Relaxed structures: P42/mnm TaO2(100) on P-62m TaN(10-10)

1 cell of TaO2(100) on 1 of TaN(10-10), with [001] along [0001]; the film is strained by +5.0% and +1.8% in the plane and −4.9% along its normal. The learned potential PET-MAD placed the film on the substrate, for up to three pairs of terminations. DFT then relaxed up to 6 Å on each side of the interface, with the rest of the substrate held and the rest of the film rigid, and the same atoms of each slab alone.

The interface (9 N, 10 O and 14 Ta atoms), relaxed in r2SCAN+rVV10:
33
Lattice="2.905 0 0 0 5.1927 0 0 0 38.4" pbc="T T F"
N 0.005 4.114 6.972
Ta 1.457 2.806 7.353
Ta 0.001 0.018 8.628
N 0.004 2.041 8.717
Ta 1.454 2.6 10.22
N 0.001 4.197 10.422
N 0.001 1.585 11.449
Ta 1.453 0.003 11.69
Ta 0 2.596 13.202
N 0 4.636 13.202
Ta 1.452 5.187 14.696
N 0 1.572 14.959
N 0 4.176 15.942
Ta 1.452 2.59 16.182
N 0 2.034 17.676
Ta 0 5.188 17.716
Ta 1.452 2.618 19.119
N 2.905 4.184 19.487
O 2.904 1.578 20.305
Ta 1.452 0.001 20.765
O 2.904 4.23 22.009
O 1.452 1.497 22.357
Ta 2.905 2.631 23.216
O 1.452 3.613 24.346
O 0 1.075 24.602
Ta 1.453 0.021 25.596
O 2.903 4.188 26.707
O 1.453 1.531 26.931
Ta 0.002 2.642 27.934
O 1.451 3.662 29.092
O 2.9 1.202 29.404
Ta 1.45 0.009 30.223
O 2.902 4.899 31.471

The strained slab of P42/mnm TaO2(100) alone (10 O and 5 Ta atoms), relaxed in r2SCAN+rVV10:
15
Lattice="2.905 0 0 0 5.1927 0 0 0 25.6" pbc="T T F"
O 2.903 0.3 6.922
Ta 1.451 5.192 8.138
O 2.903 3.984 8.938
O 1.45 1.504 9.285
Ta 2.904 2.577 10.466
O 1.451 3.67 11.456
O 2.903 1.048 11.715
Ta 1.452 0.007 12.797
O 2.901 4.173 13.907
O 1.451 1.516 14.132
Ta 0 2.627 15.134
O 1.449 3.647 16.292
O 2.898 1.187 16.605
Ta 1.448 5.187 17.424
O 2.901 4.884 18.671

The interface (9 N, 10 O and 14 Ta atoms), relaxed in r2SCAN+rVV10:
33
Lattice="2.905 0 0 0 5.1927 0 0 0 38.4" pbc="T T F"
Ta 0.007 2.646 7.086
N 0.003 4.528 7.224
Ta 1.456 5.159 8.581
N 0.003 1.628 8.806
N 0.003 4.198 9.892
Ta 1.455 2.612 10.116
Ta 0.002 0.012 11.632
N 0.002 2.032 11.61
Ta 1.452 2.596 13.122
N 0 4.173 13.389
N 0 1.573 14.344
Ta 1.452 5.192 14.629
Ta 0 2.618 16.091
N 0 4.651 16.133
Ta 1.452 0.044 17.632
N 0 1.622 17.824
Ta 1.452 2.587 19.059
N 0 4.32 19.106
O 0 1.698 20.349
Ta 1.452 0.03 20.625
O 2.905 4.181 21.79
O 1.452 1.402 22.312
Ta 2.904 2.621 23.009
O 1.452 3.599 24.162
O 0 1.054 24.484
Ta 1.453 5.185 25.429
O 2.903 4.159 26.54
O 1.453 1.502 26.764
Ta 0.002 2.613 27.767
O 1.451 3.632 28.925
O 2.9 1.172 29.237
Ta 1.45 5.172 30.056
O 2.902 4.869 31.304

The interface (9 N, 10 O and 14 Ta atoms), relaxed in r2SCAN+rVV10:
33
Lattice="2.905 0 0 0 5.1927 0 0 0 38.4" pbc="T T F"
Ta 1.453 0.236 7.092
N 0.005 1.69 7.067
N 0.002 4.234 8.018
Ta 1.455 2.652 8.357
Ta 0.001 0 9.885
N 0.002 2.042 9.851
Ta 1.453 2.595 11.363
N 0 4.173 11.642
N 0 1.577 12.606
Ta 1.452 0 12.873
Ta 0 2.6 14.37
N 0 4.64 14.364
Ta 1.453 0.011 15.863
N 0 1.587 16.138
N 0 4.186 17.087
Ta 1.453 2.582 17.382
Ta 0 0.086 18.766
N 0 2.156 18.944
O 1.453 4.495 20.12
Ta 0 3.086 20.818
O 1.453 1.927 21.756
O 0 4.551 22.269
Ta 1.453 0.468 23.203
O 0 1.541 24.232
O 1.453 4.154 24.552
Ta 0.002 3.088 25.563
O 1.451 2.062 26.674
O 0.001 4.597 26.898
Ta 1.455 0.516 27.901
O 2.904 1.536 29.059
O 1.448 4.268 29.371
Ta 2.903 3.075 30.19
O 1.45 2.772 31.438
